Relaxed structures: Ra2AuInO4

In Ra2AuInO4, one Au atom in 4 was replaced by Mg or Pb. All runs used one cell of 32 atoms, in which the atoms and the lattice relaxed.

Ra2AuInO4 (P4/mmm), relaxed in r2SCAN (VASP):
{"group": "P4/mmm", "cell": {"a": 4.225, "c": 8.583}, "sites": [["Au", "1c", 0.5, 0.5, 0], ["In", "1d", 0.5, 0.5, 0.5], ["O", "2e", 0, 0.5, 0.5], ["O", "2h", 0.5, 0.5, 0.234], ["Ra", "2g", 0, 0, 0.2692]]}

Ra2AuInO4 (P4/mmm), relaxed in PBEsol (VASP):
{"group": "P4/mmm", "cell": {"a": 4.197, "c": 8.522}, "sites": [["Au", "1c", 0.5, 0.5, 0], ["In", "1d", 0.5, 0.5, 0.5], ["O", "2e", 0, 0.5, 0.5], ["O", "2h", 0.5, 0.5, 0.2338], ["Ra", "2g", 0, 0, 0.2694]]}

Ra2AuInO4 (P4/mmm), relaxed in BEEF-vdW (VASP):
{"group": "P4/mmm", "cell": {"a": 4.275, "c": 8.753}, "sites": [["Au", "1c", 0.5, 0.5, 0], ["In", "1d", 0.5, 0.5, 0.5], ["O", "2e", 0, 0.5, 0.5], ["O", "2h", 0.5, 0.5, 0.2334], ["Ra", "2g", 0, 0, 0.2708]]}

Mg substituting for Au in Ra2AuInO4 (P4/mmm), 1 in 4, spin-polarized, relaxed in r2SCAN (VASP) (doubtful: the cell's symmetry or starting geometry may have kept it from a lower structure):
{"group": "I4/mmm", "cell": {"a": 8.48, "c": 17.155}, "sites": [["Au", "2b", 0, 0, 0.5], ["Au", "4c", 0, 0.5, 0], ["In", "4d", 0, 0.5, 0.25], ["In", "4e", 0, 0, 0.2401], ["Mg", "2a", 0, 0, 0], ["O", "4e", 0, 0, 0.1094], ["O", "4e", 0, 0, 0.3824], ["O", "8g", 0, 0.5, 0.1175], ["O", "16n", 0, 0.2497, 0.2483], ["Ra", "16m", 0.2434, 0.2434, 0.364]]}

Mg substituting for Au in Ra2AuInO4 (P4/mmm), 1 in 4, spin-polarized, relaxed in PBEsol (VASP) (doubtful: the cell's symmetry or starting geometry may have kept it from a lower structure):
{"group": "I4/mmm", "cell": {"a": 8.421, "c": 17.061}, "sites": [["Au", "2b", 0, 0, 0.5], ["Au", "4c", 0, 0.5, 0], ["In", "4d", 0, 0.5, 0.25], ["In", "4e", 0, 0, 0.2397], ["Mg", "2a", 0, 0, 0], ["O", "4e", 0, 0, 0.1099], ["O", "4e", 0, 0, 0.3825], ["O", "8g", 0, 0.5, 0.1172], ["O", "16n", 0, 0.2497, 0.2487], ["Ra", "16m", 0.243, 0.243, 0.3638]]}

Mg substituting for Au in Ra2AuInO4 (P4/mmm), 1 in 4, spin-polarized, relaxed in BEEF-vdW (VASP) (doubtful: the cell's symmetry or starting geometry may have kept it from a lower structure):
{"group": "I4/mmm", "cell": {"a": 8.578, "c": 17.526}, "sites": [["Au", "2a", 0, 0, 0], ["Au", "4c", 0, 0.5, 0], ["In", "4d", 0, 0.5, 0.25], ["In", "4e", 0, 0, 0.2625], ["Mg", "2b", 0, 0, 0.5], ["O", "4e", 0, 0, 0.1167], ["O", "4e", 0, 0, 0.392], ["O", "8g", 0, 0.5, 0.1171], ["O", "16n", 0, 0.2494, 0.2517], ["Ra", "16m", 0.2419, 0.2419, 0.1368]]}

Pb substituting for Au in Ra2AuInO4 (P4/mmm), 1 in 4, spin-polarized, relaxed in r2SCAN (VASP) (doubtful: the cell's symmetry or starting geometry may have kept it from a lower structure):
{"group": "I4/mmm", "cell": {"a": 8.461, "c": 17.582}, "sites": [["Au", "2a", 0, 0, 0], ["Au", "4c", 0, 0.5, 0], ["In", "4d", 0, 0.5, 0.25], ["In", "4e", 0, 0, 0.2495], ["O", "4e", 0, 0, 0.1152], ["O", "4e", 0, 0, 0.3718], ["O", "8g", 0, 0.5, 0.1154], ["O", "16n", 0, 0.2514, 0.2465], ["Pb", "2b", 0, 0, 0.5], ["Ra", "16m", 0.2465, 0.2465, 0.1375]]}

Pb substituting for Au in Ra2AuInO4 (P4/mmm), 1 in 4, spin-polarized, relaxed in PBEsol (VASP) (doubtful):
{"group": "I4/mmm", "cell": {"a": 8.403, "c": 17.458}, "sites": [["Au", "2b", 0, 0, 0.5], ["Au", "4c", 0, 0.5, 0], ["In", "4d", 0, 0.5, 0.25], ["In", "4e", 0, 0, 0.251], ["O", "4e", 0, 0, 0.128], ["O", "4e", 0, 0, 0.3849], ["O", "8g", 0, 0.5, 0.1154], ["O", "16n", 0, 0.2514, 0.2537], ["Pb", "2a", 0, 0, 0], ["Ra", "16m", 0.2465, 0.2465, 0.3624]]}

Pb substituting for Au in Ra2AuInO4 (P4/mmm), 1 in 4, spin-polarized, relaxed in BEEF-vdW (VASP) (doubtful):
{"group": "I4/mmm", "cell": {"a": 8.552, "c": 17.97}, "sites": [["Au", "2a", 0, 0, 0], ["Au", "4c", 0, 0.5, 0], ["In", "4d", 0, 0.5, 0.25], ["In", "4e", 0, 0, 0.2518], ["O", "4e", 0, 0, 0.1148], ["O", "4e", 0, 0, 0.3727], ["O", "8g", 0, 0.5, 0.1148], ["O", "16n", 0, 0.2514, 0.2465], ["Pb", "2b", 0, 0, 0.5], ["Ra", "16m", 0.2452, 0.2452, 0.1382]]}
